Relaxed structures: P-62m TaN(11-20) on Fm-3m Pt(100)

3 cells of TaN(11-20) on 10 of Pt(100), with [1-100] along [01-2]; the film is strained by +1.0% and −2.2% in the plane and +0.8% along its normal. The learned potential PET-MAD placed the film on the substrate, for up to three pairs of terminations. DFT then relaxed up to 6 Å on each side of the interface, with the rest of the substrate held and the rest of the film rigid, and the same atoms of each slab alone.

The interface (45 N, 60 Pt and 45 Ta atoms), relaxed in r2SCAN+rVV10:
150
Lattice="2.7828 8.3482 0 -8.3482 2.7828 0 0 0 38.4" pbc="T T F"
Pt -4.173 1.393 7.652
Pt -1.391 1.393 7.652
Pt -6.956 4.176 7.652
Pt -4.173 4.176 7.652
Pt -1.391 4.176 7.652
Pt 1.392 4.176 7.652
Pt -4.173 6.959 7.652
Pt -1.391 6.959 7.652
Pt 1.392 6.959 7.652
Pt -4.173 9.742 7.652
Pt 0 0 9.564
Pt -5.566 2.783 9.564
Pt -2.783 2.783 9.564
Pt 0 2.783 9.564
Pt -5.566 5.565 9.564
Pt -2.783 5.565 9.564
Pt 0 5.565 9.564
Pt -5.566 8.348 9.564
Pt -2.783 8.348 9.564
Pt 0 8.348 9.564
Pt -4.175 1.391 11.525
Pt -1.392 1.391 11.525
Pt -6.958 4.174 11.525
Pt -4.175 4.174 11.525
Pt -1.392 4.174 11.525
Pt 1.39 4.174 11.525
Pt -4.175 6.957 11.525
Pt -1.392 6.957 11.525
Pt 1.39 6.957 11.525
Pt -4.175 9.74 11.525
Pt 0.001 0.001 13.441
Pt -5.564 2.77 13.465
Pt -2.775 2.784 13.474
Pt 0.026 2.784 13.479
Pt -5.574 5.56 13.476
Pt -2.781 5.567 13.457
Pt 0.011 5.574 13.476
Pt -5.59 8.349 13.479
Pt -2.789 8.351 13.474
Pt 0.001 8.364 13.465
Pt -1.344 1.408 15.406
Pt -4.187 4.167 15.417
Pt -1.357 4.186 15.414
Pt -4.202 6.95 15.416
Pt -1.37 6.971 15.416
Pt -4.215 9.728 15.405
Pt -4.17 1.396 15.464
Pt -6.893 4.117 15.458
Pt -6.953 6.958 15.492
Pt 1.336 7.02 15.458
Pt 0.057 2.715 17.374
Pt -2.813 2.889 17.378
Pt -2.771 5.573 17.42
Pt -2.74 8.256 17.373
Pt -5.619 8.413 17.375
Pt -5.63 2.631 17.526
Pt -8.341 2.783 17.501
Pt 0.076 8.509 17.528
Pt -0.127 5.525 17.551
Pt -5.415 5.606 17.554
N 0.819 2.534 19.221
N -1.985 3.404 19.17
N -4.797 4.442 19.227
N -0.73 6.72 19.221
N -3.551 7.757 19.171
N -6.349 8.629 19.228
N -5.552 1.916 19.523
N 0.02 9.245 19.524
N -8.331 2.798 19.559
Ta -0.93 1.888 20.099
Ta -3.721 2.828 20.076
Ta -6.492 3.75 20.124
Ta -1.409 5.087 20.056
Ta -4.123 6.074 20.06
Ta -6.941 6.972 20.091
Ta 0.962 7.413 20.125
Ta -1.81 8.331 20.073
Ta -4.601 9.276 20.1
N 0.546 1.661 21.712
N -2.234 2.58 21.692
N -5.014 3.518 21.711
N -0.517 7.645 21.709
N -3.296 8.583 21.691
N -6.076 9.503 21.712
N -1.378 5.114 22.131
N -4.152 6.049 22.133
N -6.939 6.973 22.135
Ta -2.766 0.942 22.73
Ta -5.547 1.872 22.731
Ta -8.33 2.799 22.738
Ta -0.455 3.259 22.711
Ta -3.234 4.187 22.705
Ta -6.014 5.12 22.716
Ta 0.484 6.044 22.716
Ta -2.296 6.977 22.704
Ta -5.075 7.905 22.711
N -1.915 3.479 24.289
N -4.698 4.406 24.289
N -7.481 5.334 24.289
N -0.831 6.759 24.289
N -3.614 7.687 24.289
N -6.397 8.614 24.289
N -2.764 0.945 24.771
N -5.547 1.873 24.771
N -8.33 2.8 24.771
Ta -0.909 1.875 25.331
Ta -3.692 2.803 25.331
Ta -6.474 3.73 25.331
Ta -1.374 5.119 25.346
Ta -4.156 6.046 25.346
Ta -6.939 6.974 25.346
Ta 0.943 7.434 25.33
Ta -1.839 8.362 25.33
Ta -4.622 9.289 25.33
N -0.508 7.716 26.949
N -3.291 8.643 26.949
N -6.073 9.571 26.949
N -2.235 2.526 26.951
N -5.018 3.454 26.951
N -7.801 4.382 26.951
N -1.371 5.123 27.343
N -4.153 6.051 27.343
N -6.936 6.978 27.343
Ta -0.443 3.268 27.905
Ta -3.225 4.196 27.905
Ta -6.008 5.123 27.905
Ta 0.484 6.049 27.905
Ta -2.299 6.977 27.905
Ta -5.081 7.904 27.905
Ta -2.763 0.948 28.094
Ta -5.545 1.875 28.094
Ta -8.328 2.803 28.094
N -1.864 3.644 29.506
N -4.646 4.572 29.506
N -7.429 5.5 29.506
N -0.873 6.612 29.5
N -3.656 7.539 29.5
N -6.438 8.467 29.5
N -2.759 0.955 30.446
N -5.542 1.882 30.446
Ta -0.895 1.913 30.397
N -8.325 2.81 30.446
Ta -3.677 2.841 30.397
Ta -6.46 3.768 30.397
Ta 0.94 7.416 30.39
Ta -1.842 8.343 30.39
Ta -4.625 9.271 30.39
Ta -1.367 5.131 30.736
Ta -4.15 6.058 30.736
Ta -6.933 6.986 30.736

The strained slab of P-62m TaN(11-20) alone (45 N and 45 Ta atoms), relaxed in r2SCAN+rVV10:
90
Lattice="2.7828 8.3482 0 -8.3482 2.7828 0 0 0 25.6" pbc="T T F"
N -1.903 3.52 7.045
N -4.686 4.447 7.045
N -7.468 5.375 7.045
N -0.829 6.745 7.045
N -3.611 7.673 7.045
N -6.394 8.601 7.045
N -2.757 0.959 7.432
N -5.54 1.886 7.432
N -8.323 2.814 7.432
Ta -0.887 1.928 7.891
Ta -3.67 2.856 7.891
Ta -6.453 3.783 7.891
Ta 0.939 7.41 7.891
Ta -1.844 8.337 7.891
Ta -4.627 9.265 7.891
Ta -1.366 5.133 7.972
Ta -4.149 6.06 7.972
Ta -6.931 6.988 7.972
N -2.21 2.595 9.561
N -4.993 3.523 9.561
N -7.776 4.451 9.561
N -0.521 7.67 9.561
N -3.304 8.598 9.561
N -6.087 9.525 9.561
N -1.366 5.133 10.032
N -4.149 6.06 10.032
N -6.931 6.988 10.032
Ta -2.757 0.959 10.586
Ta -5.54 1.886 10.586
Ta -8.322 2.814 10.586
Ta -0.441 3.265 10.577
Ta -3.223 4.193 10.577
Ta -6.006 5.12 10.577
Ta 0.492 6.073 10.577
Ta -2.291 7 10.577
Ta -5.074 7.928 10.577
N -1.908 3.493 12.153
N -4.691 4.42 12.153
N -7.473 5.348 12.153
N -0.824 6.773 12.153
N -3.607 7.701 12.153
N -6.389 8.628 12.153
N -2.757 0.959 12.635
N -5.54 1.886 12.635
N -8.322 2.814 12.635
Ta -0.901 1.889 13.194
Ta -3.684 2.816 13.194
Ta -6.467 3.744 13.194
Ta -1.366 5.132 13.209
Ta -4.149 6.06 13.209
Ta -6.931 6.988 13.209
Ta 0.951 7.448 13.194
Ta -1.832 8.376 13.194
Ta -4.615 9.303 13.194
N -2.227 2.54 14.815
N -5.01 3.468 14.815
N -7.793 4.396 14.815
N -0.5 7.729 14.813
N -3.283 8.657 14.813
N -6.066 9.585 14.813
N -1.363 5.137 15.206
N -4.146 6.064 15.206
N -6.928 6.992 15.206
Ta -0.435 3.282 15.769
Ta -3.218 4.21 15.769
Ta -6.001 5.137 15.769
Ta 0.492 6.063 15.769
Ta -2.291 6.99 15.769
Ta -5.074 7.918 15.769
Ta -2.755 0.962 15.957
Ta -5.538 1.889 15.957
Ta -8.32 2.817 15.957
N -1.856 3.658 17.369
N -4.639 4.586 17.369
N -7.421 5.513 17.369
N -0.865 6.626 17.364
N -3.648 7.553 17.364
N -6.431 8.481 17.364
N -2.752 0.969 18.309
N -5.534 1.896 18.309
Ta -0.887 1.927 18.261
N -8.317 2.824 18.309
Ta -3.67 2.854 18.261
Ta -6.452 3.782 18.261
Ta 0.948 7.43 18.253
Ta -1.835 8.357 18.253
Ta -4.617 9.285 18.253
Ta -1.36 5.145 18.6
Ta -4.142 6.072 18.6
Ta -6.925 7 18.6
